Relaxed surfaces of YCo2Si2 (I4/mmm)

Miller indices refer to the conventional cell with roughly a = 3.9 Å, c = 9.7 Å. A slab's termination, or an adsorbate's site, needn't be the most stable one. Unless it was free, the lattice is the bulk crystal's, which may come from another functional.

A (001) slab (6 Co, 6 Si and 3 Y atoms), relaxed in PBEsol with the first 5 atoms held:
15
Lattice="3.8307 0 0 0 3.8307 0 0 0 28.5781" pbc="T T F"
Y 1.915 1.915 12.491
Si 0 0 13.738
Co 1.915 0 14.912
Co 0 1.915 14.912
Si 1.915 1.915 16.087
Y 0 0 7.9
Si 1.915 1.915 8.854
Co 1.915 0 10.07
Co 0 1.915 10.07
Si 0 0 11.275
Y 0 0 17.314
Si 1.915 1.915 18.583
Co 1.915 0 19.718
Co 0 1.915 19.718
Si 0 0 20.801

A (001) slab (12 Co, 12 Si and 6 Y atoms), relaxed in PBEsol:
30
Lattice="3.8307 0 0 0 7.6614 0 0 0 29.8244" pbc="T T F"
Y 0 0 7.987
Si 1.915 1.97 8.871
Si 1.915 5.695 8.879
Co 1.915 0.003 10.084
Co 0 1.927 10.069
Co 1.915 3.83 10.103
Co 0 5.737 10.075
Si 0 0.005 11.244
Si 0 3.829 11.251
Y 1.915 1.91 12.516
Y 1.915 5.754 12.506
Si 0 -0.001 13.731
Si 0 3.832 13.735
Co 0 1.914 14.914
Co 1.915 3.832 14.911
Co 0 5.749 14.91
Co 1.915 7.659 14.914
Si 1.915 1.914 16.089
Si 1.915 5.747 16.093
Y 0 3.836 17.308
Y 0 7.653 17.318
Si 1.915 1.917 18.574
Si 1.915 5.741 18.58
Co 1.915 0.009 19.749
Co 0 1.916 19.721
Co 0 5.743 19.74
Co 1.915 3.82 19.756
Si 0 0.051 20.945
Si 0 3.776 20.954
Y 1.915 5.746 21.838

A (103) slab (12 Co, 12 Si and 6 Y atoms), relaxed in PBEsol:
30
Lattice="3.8307 0 0 -1.9154 7.5138 0 0 0 28.8756" pbc="T T F"
Co 1.915 1.573 7.909
Si 0 6.873 7.997
Y 1.915 4.689 8.34
Si 0 2.391 8.501
Co 0 0.114 8.888
Co 0 6.154 10.149
Si 0 3.935 10.456
Y 1.915 1.681 10.719
Si 1.915 6.914 11.012
Co 1.915 4.687 11.355
Co 0 3.222 12.594
Si 0 1.002 12.921
Y 0 6.241 13.201
Si 1.915 3.974 13.486
Co 1.915 1.754 13.826
Co 0 0.281 15.05
Si 1.915 5.575 15.39
Y 0 3.308 15.674
Si 1.915 1.033 15.954
Co 0 6.327 16.282
Co 1.915 4.861 17.52
Si 1.915 2.635 17.864
Y 0 0.354 18.156
Si 0 5.613 18.419
Co 0 3.394 18.727
Co 1.915 1.921 19.987
Si 0 7.158 20.374
Y 1.915 4.86 20.535
Si 0 2.676 20.879
Co 0 0.462 20.967

A (105) slab (24 Co, 24 Si and 12 Y atoms), relaxed in PBEsol:
60
Lattice="3.8307 0 0 0 21.4621 0 0 0 25.6697" pbc="T T F"
Y 0 0.161 7.896
Si 1.915 2.291 7.899
Si 0 12.998 8.067
Co 1.915 4.463 8.329
Co 0 15.168 8.284
Co 0 2.809 8.948
Co 1.915 13.53 9.008
Si 0 5.125 9.087
Si 1.915 15.829 9.059
Y 1.915 7.376 9.478
Y 0 18.065 9.467
Si 0 9.588 9.635
Si 1.915 20.264 9.562
Co 1.915 1.067 9.83
Co 0 11.794 9.883
Co 1.915 10.096 10.694
Co 0 20.828 10.671
Si 0 1.612 10.857
Si 1.915 12.328 10.881
Y 1.915 3.907 11.072
Y 0 14.648 11.089
Si 1.915 16.9 11.346
Si 0 6.166 11.352
Co 1.915 19.14 11.535
Co 0 8.398 11.566
Co 1.915 6.689 12.395
Co 0 17.42 12.395
Si 1.915 8.928 12.602
Si 0 19.661 12.595
Y 1.915 0.46 12.791
Y 0 11.221 12.879
Si 0 2.753 13.068
Si 1.915 13.482 13.075
Co 0 4.992 13.275
Co 1.915 15.723 13.275
Co 1.915 3.283 14.104
Co 0 14.003 14.135
Si 1.915 5.515 14.317
Si 0 16.243 14.324
Y 0 7.774 14.598
Y 1.915 18.495 14.581
Si 1.915 10.068 14.813
Si 0 20.815 14.789
Co 0 1.585 14.975
Co 1.915 12.315 14.999
Co 0 10.614 15.84
Co 1.915 21.349 15.787
Si 1.915 2.093 16.035
Si 0 12.879 16.107
Y 0 4.304 16.191
Y 1.915 15.078 16.203
Si 1.915 6.556 16.583
Si 0 17.314 16.61
Co 1.915 8.872 16.721
Co 0 19.613 16.662
Co 0 7.218 17.341
Co 1.915 17.975 17.386
Si 1.915 20.145 17.602
Si 0 9.39 17.771
Y 1.915 11.52 17.774

A (104) slab (20 Co, 20 Si and 10 Y atoms), relaxed in PBEsol with the first 15 atoms held:
50
Lattice="3.8307 0 0 0 18.1259 0 0 0 25.5319" pbc="T T F"
Co 1.915 7.118 11.743
Si 1.915 9.364 11.712
Y 0 11.649 11.743
Co 1.915 16.181 11.743
Si 1.915 13.934 11.773
Si 0 16.808 12.736
Y 1.915 0.967 12.766
Si 0 3.252 12.796
Co 0 5.499 12.766
Co 0 14.562 12.766
Co 1.915 3.879 13.789
Si 1.915 6.126 13.759
Y 0 8.411 13.789
Si 1.915 10.696 13.819
Co 1.915 12.942 13.789
Si 1.915 2.306 7.697
Y 0 0.19 7.888
Co 1.915 4.507 7.919
Si 0 5.239 8.604
Co 0 2.921 8.695
Si 0 9.729 8.734
Y 1.915 7.521 8.769
Co 0 11.928 8.926
Si 1.915 12.657 9.622
Co 1.915 1.273 9.736
Co 1.915 10.353 9.711
Si 1.915 17.121 9.674
Y 0 14.927 9.789
Si 0 1.911 10.71
Y 1.915 4.217 10.7
Co 0 17.785 10.722
Si 0 6.493 10.751
Co 0 8.729 10.758
Si 0 0.029 14.836
Co 0 2.272 14.814
Co 0 11.329 14.776
Si 0 13.57 14.786
Y 1.915 15.829 14.825
Y 0 5.101 15.745
Co 1.915 0.649 15.785
Si 1.915 2.875 15.822
Co 1.915 9.694 15.818
Si 1.915 7.389 15.902
Co 0 8.114 16.602
Si 0 10.317 16.794
Y 1.915 12.536 16.761
Co 0 17.113 16.803
Si 0 14.82 16.95
Co 1.915 15.539 17.666
Si 1.915 17.721 17.694
